Relaxed surfaces of ReMo5 (P21/m)

Miller indices refer to the conventional cell with roughly a = 2.7 Å, b = 4.4 Å, c = 15.4 Å, beta = 90.1°. A slab's termination, or an adsorbate's site, needn't be the most stable one. Unless it was free, the lattice is the bulk crystal's, which may come from another functional.

A (016) slab (120 Mo and 24 Re atoms), relaxed in r2SCAN with the first 72 atoms held:
144
Lattice="8.1504 0 0 0.0063 30.7615 0 0 0 21.313" pbc="T T F"
Mo 1.325 17.24 5.994
Mo 4.042 17.24 5.994
Mo 6.759 17.24 5.994
Mo 0.416 19.856 6.007
Mo 3.133 19.856 6.007
Mo 5.85 19.856 6.007
Mo 0.404 12.041 6.146
Mo 3.121 12.041 6.146
Mo 5.837 12.041 6.146
Mo 2.228 14.628 6.053
Mo 4.945 14.628 6.053
Mo 7.662 14.628 6.053
Mo 2.235 22.454 6.051
Mo 4.952 22.454 6.051
Mo 7.668 22.454 6.051
Mo 1.351 25.037 6.101
Mo 4.068 25.037 6.101
Mo 6.785 25.037 6.101
Mo 1.442 2.039 6.239
Mo 4.159 2.039 6.239
Mo 6.876 2.039 6.239
Mo 1.286 9.462 6.213
Mo 4.003 9.462 6.213
Mo 6.72 9.462 6.213
Mo 0.464 27.614 6.154
Mo 3.181 27.614 6.154
Mo 5.898 27.614 6.154
Mo 2.311 30.194 6.204
Mo 5.028 30.194 6.204
Mo 7.745 30.194 6.204
Re 0.531 4.551 6.349
Re 3.248 4.551 6.349
Re 5.965 4.551 6.349
Re 2.217 6.984 6.354
Re 4.934 6.984 6.354
Re 7.651 6.984 6.354
Mo 0.415 15.959 8.117
Mo 3.131 15.959 8.117
Mo 5.848 15.959 8.117
Mo 2.235 18.554 8.099
Mo 4.951 18.554 8.099
Mo 7.668 18.554 8.099
Mo 1.33 21.135 8.15
Mo 4.047 21.135 8.15
Mo 6.764 21.135 8.15
Mo 1.304 13.385 8.212
Mo 4.021 13.385 8.212
Mo 6.738 13.385 8.212
Mo 0.434 23.705 8.215
Mo 3.151 23.705 8.215
Mo 5.867 23.705 8.215
Re 2.225 10.839 8.286
Re 4.942 10.839 8.286
Re 7.659 10.839 8.286
Mo 2.262 26.277 8.267
Mo 4.979 26.277 8.267
Mo 7.696 26.277 8.267
Mo 1.38 28.849 8.32
Mo 4.097 28.849 8.32
Mo 6.814 28.849 8.32
Mo 0.486 0.657 8.369
Mo 3.202 0.657 8.369
Mo 5.919 0.657 8.369
Mo 2.313 3.206 8.432
Mo 5.03 3.206 8.432
Mo 7.747 3.206 8.432
Re 0.482 8.321 8.405
Re 3.199 8.321 8.405
Re 5.916 8.321 8.405
Mo 1.403 5.769 8.488
Mo 4.12 5.769 8.488
Mo 6.837 5.769 8.488
Re 7.635 14.728 10.296
Mo 1.33 17.25 10.323
Mo 4.013 17.219 10.33
Mo 6.754 17.261 10.318
Re 3.25 12.151 10.392
Re 4.934 14.716 10.402
Mo 0.405 19.811 10.375
Mo 3.117 19.821 10.382
Mo 5.832 19.812 10.376
Mo 2.229 22.366 10.442
Mo 4.946 22.367 10.444
Mo 7.658 22.366 10.445
Re 5.962 12.173 10.519
Mo 1.337 24.94 10.493
Mo 4.056 24.939 10.492
Mo 6.773 24.94 10.492
Mo 0.458 27.512 10.547
Mo 3.175 27.514 10.547
Mo 5.893 27.512 10.546
Mo 4.127 9.631 10.614
Mo 1.387 9.676 10.575
Mo 6.864 9.681 10.603
Re 2.154 14.593 10.634
Mo 2.286 30.089 10.597
Mo 5.003 30.087 10.597
Mo 7.719 30.087 10.598
Mo 1.386 1.894 10.662
Mo 4.1 1.896 10.661
Mo 6.818 1.896 10.663
Mo 0.481 4.483 10.712
Mo 3.201 4.478 10.711
Mo 5.912 4.479 10.711
Mo 2.293 7.088 10.698
Mo 5.022 7.075 10.694
Mo 7.729 7.072 10.691
Re 0.589 12.358 10.75
Re 0.551 15.907 12.441
Re 5.96 16.012 12.416
Re 7.627 18.444 12.438
Mo 4.033 13.559 12.534
Re 3.277 16.117 12.519
Re 2.172 18.452 12.472
Re 4.92 18.494 12.456
Mo 5.032 11.004 12.635
Mo 2.263 11.09 12.632
Mo 7.016 13.546 12.561
Mo 1.269 20.971 12.562
Mo 3.987 20.972 12.575
Mo 6.707 20.986 12.565
Mo 0.407 23.59 12.606
Mo 3.123 23.592 12.603
Mo 5.838 23.586 12.611
Mo 3.204 8.417 12.744
Mo 2.257 26.175 12.657
Mo 4.975 26.175 12.656
Mo 7.693 26.179 12.659
Mo 1.367 28.76 12.71
Mo 4.089 28.754 12.707
Mo 6.802 28.759 12.712
Mo 0.481 0.578 12.764
Mo 3.191 0.581 12.761
Mo 5.914 0.584 12.756
Mo 2.301 3.18 12.803
Mo 5.02 3.183 12.807
Mo 7.733 3.179 12.799
Mo 1.395 5.802 12.81
Mo 4.101 5.796 12.816
Mo 6.82 5.803 12.82
Mo 0.459 8.427 12.752
Mo 5.913 8.384 12.771
Mo 7.722 10.927 12.768
Mo 1.458 13.578 13.01

A (10-4) slab (40 Mo and 8 Re atoms), relaxed in r2SCAN:
48
Lattice="4.4358 0 0 0 18.8645 0 0 0 21.335" pbc="T T F"
Mo 3.327 0.747 7.371
Mo 1.109 2.348 7.361
Mo 3.327 3.919 7.382
Mo 1.109 5.531 7.398
Mo 3.327 7.116 7.413
Mo 1.109 8.733 7.419
Mo 3.327 10.311 7.411
Mo 1.109 11.894 7.401
Mo 3.327 16.412 7.421
Mo 1.109 18.05 7.421
Re 3.327 13.374 7.471
Re 1.109 14.889 7.53
Mo 1.109 0.795 9.495
Mo 3.327 2.359 9.49
Mo 1.109 3.952 9.501
Mo 3.327 5.521 9.527
Mo 1.109 7.099 9.542
Re 1.109 16.535 9.535
Mo 3.327 18.055 9.548
Mo 3.327 8.667 9.558
Mo 1.109 10.242 9.567
Mo 3.327 11.808 9.576
Mo 1.109 13.368 9.61
Re 3.327 14.942 9.57
Mo 3.327 0.804 11.725
Mo 1.109 2.364 11.759
Mo 3.327 3.93 11.768
Mo 1.109 5.506 11.777
Mo 3.327 7.073 11.794
Mo 1.109 8.652 11.808
Mo 3.327 10.22 11.834
Mo 1.109 11.813 11.845
Mo 3.327 13.378 11.84
Mo 1.109 14.981 11.787
Re 3.327 16.501 11.8
Re 1.109 18.095 11.765
Re 3.327 18.148 13.805
Re 1.109 0.798 13.864
Mo 3.327 2.278 13.934
Mo 1.109 3.861 13.924
Mo 3.327 5.439 13.916
Mo 1.109 7.056 13.922
Mo 3.327 8.641 13.937
Mo 3.327 14.987 13.914
Mo 1.109 16.624 13.914
Mo 1.109 10.253 13.953
Mo 3.327 11.824 13.974
Mo 1.109 13.425 13.964

A (10-4) slab with H2O added as an adsorbate (2 H, 80 Mo, 1 O and 16 Re atoms), relaxed in r2SCAN with the first 48 atoms held:
99
Lattice="8.8716 0 0 0 18.8645 0 0 0 21.335" pbc="T T F"
Mo 3.327 0.747 6.121
Mo 7.763 0.747 6.121
Mo 1.109 2.348 6.111
Mo 5.545 2.348 6.111
Mo 3.327 3.919 6.132
Mo 7.763 3.919 6.132
Mo 1.109 5.531 6.148
Mo 5.545 5.531 6.148
Mo 3.327 7.116 6.163
Mo 7.763 7.116 6.163
Mo 1.109 8.733 6.169
Mo 5.545 8.733 6.169
Mo 3.327 10.311 6.161
Mo 7.763 10.311 6.161
Mo 1.109 11.894 6.151
Mo 5.545 11.894 6.151
Re 3.327 13.374 6.221
Re 7.763 13.374 6.221
Mo 3.327 16.412 6.171
Mo 7.763 16.412 6.171
Mo 1.109 18.05 6.171
Mo 5.545 18.05 6.171
Re 1.109 14.889 6.28
Re 5.545 14.889 6.28
Mo 1.109 0.795 8.245
Mo 5.545 0.795 8.245
Mo 3.327 2.359 8.24
Mo 7.763 2.359 8.24
Mo 1.109 3.952 8.251
Mo 5.545 3.952 8.251
Mo 3.327 5.521 8.277
Mo 7.763 5.521 8.277
Mo 1.109 7.099 8.292
Mo 5.545 7.099 8.292
Mo 3.327 8.667 8.308
Mo 7.763 8.667 8.308
Mo 1.109 10.242 8.317
Mo 5.545 10.242 8.317
Mo 3.327 11.808 8.326
Mo 7.763 11.808 8.326
Re 3.327 14.942 8.32
Re 7.763 14.942 8.32
Re 1.109 16.535 8.285
Re 5.545 16.535 8.285
Mo 3.327 18.055 8.298
Mo 7.763 18.055 8.298
Mo 1.109 13.368 8.36
Mo 5.545 13.368 8.36
Mo 3.333 0.829 10.478
Mo 7.759 0.833 10.475
Mo 1.109 2.352 10.503
Mo 5.544 2.355 10.506
Mo 3.325 3.943 10.523
Mo 7.765 3.944 10.522
Mo 1.109 5.504 10.531
Mo 5.544 5.502 10.532
Mo 3.328 7.079 10.545
Mo 7.762 7.079 10.544
Mo 1.109 14.962 10.54
Mo 5.543 14.97 10.532
Re 3.303 16.525 10.535
Re 7.791 16.525 10.531
Re 5.548 18.055 10.529
Mo 1.109 8.65 10.562
Mo 5.544 8.649 10.562
Mo 3.326 10.225 10.586
Mo 7.764 10.224 10.585
Mo 1.109 11.807 10.599
Mo 5.544 11.807 10.598
Mo 3.332 13.384 10.587
Mo 7.758 13.382 10.584
Re 1.107 18.048 10.555
Re 3.327 18.127 12.544
Re 7.756 18.13 12.536
Re 1.109 0.846 12.6
Re 5.541 0.821 12.604
Mo 3.335 14.976 12.639
Mo 7.755 14.975 12.63
Mo 3.326 2.272 12.703
Mo 7.763 2.269 12.701
Mo 1.109 3.874 12.668
Mo 5.545 3.874 12.664
Mo 3.328 5.431 12.683
Mo 7.761 5.43 12.682
Mo 1.109 7.065 12.669
Mo 5.545 7.066 12.671
Mo 3.327 8.635 12.693
Mo 7.763 8.635 12.692
Mo 1.109 10.263 12.71
Mo 5.545 10.263 12.705
Mo 3.328 11.821 12.722
Mo 7.761 11.823 12.722
Mo 1.108 13.429 12.719
Mo 5.547 13.436 12.731
Mo 5.548 16.645 12.682
Mo 1.12 16.656 12.804
O 1.074 16.823 15.083
H 1.388 17.728 15.236
H 0.139 16.828 15.329

A (10-4) slab with NH3 added as an adsorbate (3 H, 80 Mo, 1 N and 16 Re atoms), relaxed in r2SCAN with the first 48 atoms held:
100
Lattice="8.8716 0 0 0 18.8645 0 0 0 21.335" pbc="T T F"
Mo 3.327 0.747 6.121
Mo 7.763 0.747 6.121
Mo 1.109 2.348 6.111
Mo 5.545 2.348 6.111
Mo 3.327 3.919 6.132
Mo 7.763 3.919 6.132
Mo 1.109 5.531 6.148
Mo 5.545 5.531 6.148
Mo 3.327 7.116 6.163
Mo 7.763 7.116 6.163
Mo 1.109 8.733 6.169
Mo 5.545 8.733 6.169
Mo 3.327 10.311 6.161
Mo 7.763 10.311 6.161
Mo 1.109 11.894 6.151
Mo 5.545 11.894 6.151
Re 3.327 13.374 6.221
Re 7.763 13.374 6.221
Mo 3.327 16.412 6.171
Mo 7.763 16.412 6.171
Mo 1.109 18.05 6.171
Mo 5.545 18.05 6.171
Re 1.109 14.889 6.28
Re 5.545 14.889 6.28
Mo 1.109 0.795 8.245
Mo 5.545 0.795 8.245
Mo 3.327 2.359 8.24
Mo 7.763 2.359 8.24
Mo 1.109 3.952 8.251
Mo 5.545 3.952 8.251
Mo 3.327 5.521 8.277
Mo 7.763 5.521 8.277
Mo 1.109 7.099 8.292
Mo 5.545 7.099 8.292
Mo 3.327 8.667 8.308
Mo 7.763 8.667 8.308
Mo 1.109 10.242 8.317
Mo 5.545 10.242 8.317
Mo 3.327 11.808 8.326
Mo 7.763 11.808 8.326
Re 3.327 14.942 8.32
Re 7.763 14.942 8.32
Re 1.109 16.535 8.285
Re 5.545 16.535 8.285
Mo 3.327 18.055 8.298
Mo 7.763 18.055 8.298
Mo 1.109 13.368 8.36
Mo 5.545 13.368 8.36
Mo 3.334 0.828 10.478
Mo 7.755 0.828 10.478
Mo 1.109 2.354 10.504
Mo 5.545 2.356 10.507
Mo 3.324 3.942 10.523
Mo 7.765 3.942 10.522
Mo 1.109 5.504 10.531
Mo 5.545 5.503 10.531
Mo 3.328 7.079 10.545
Mo 7.762 7.079 10.545
Mo 1.109 14.967 10.537
Mo 5.545 14.973 10.53
Re 3.294 16.525 10.536
Re 7.795 16.525 10.536
Re 1.109 18.061 10.544
Re 5.544 18.059 10.523
Mo 1.109 8.65 10.561
Mo 5.545 8.651 10.562
Mo 3.325 10.224 10.585
Mo 7.765 10.224 10.585
Mo 1.109 11.808 10.596
Mo 5.545 11.809 10.599
Mo 3.333 13.383 10.586
Mo 7.757 13.383 10.586
Re 3.318 18.126 12.541
Re 7.773 18.125 12.543
Re 1.11 0.85 12.597
Re 5.545 0.813 12.6
Mo 3.331 14.977 12.632
Mo 7.758 14.978 12.634
Mo 3.329 2.273 12.7
Mo 7.761 2.273 12.699
Mo 1.109 3.876 12.669
Mo 5.545 3.875 12.663
Mo 3.329 5.433 12.683
Mo 7.761 5.433 12.683
Mo 1.109 7.067 12.669
Mo 5.545 7.067 12.672
Mo 3.327 8.637 12.693
Mo 7.762 8.637 12.693
Mo 1.109 10.266 12.71
Mo 5.545 10.266 12.705
Mo 3.327 11.827 12.723
Mo 7.763 11.827 12.723
Mo 1.109 13.432 12.721
Mo 5.545 13.439 12.732
Mo 5.545 16.642 12.674
Mo 1.105 16.658 12.85
N 1.121 16.808 15.116
H 1.157 17.789 15.375
H 1.927 16.341 15.516
H 0.283 16.401 15.518
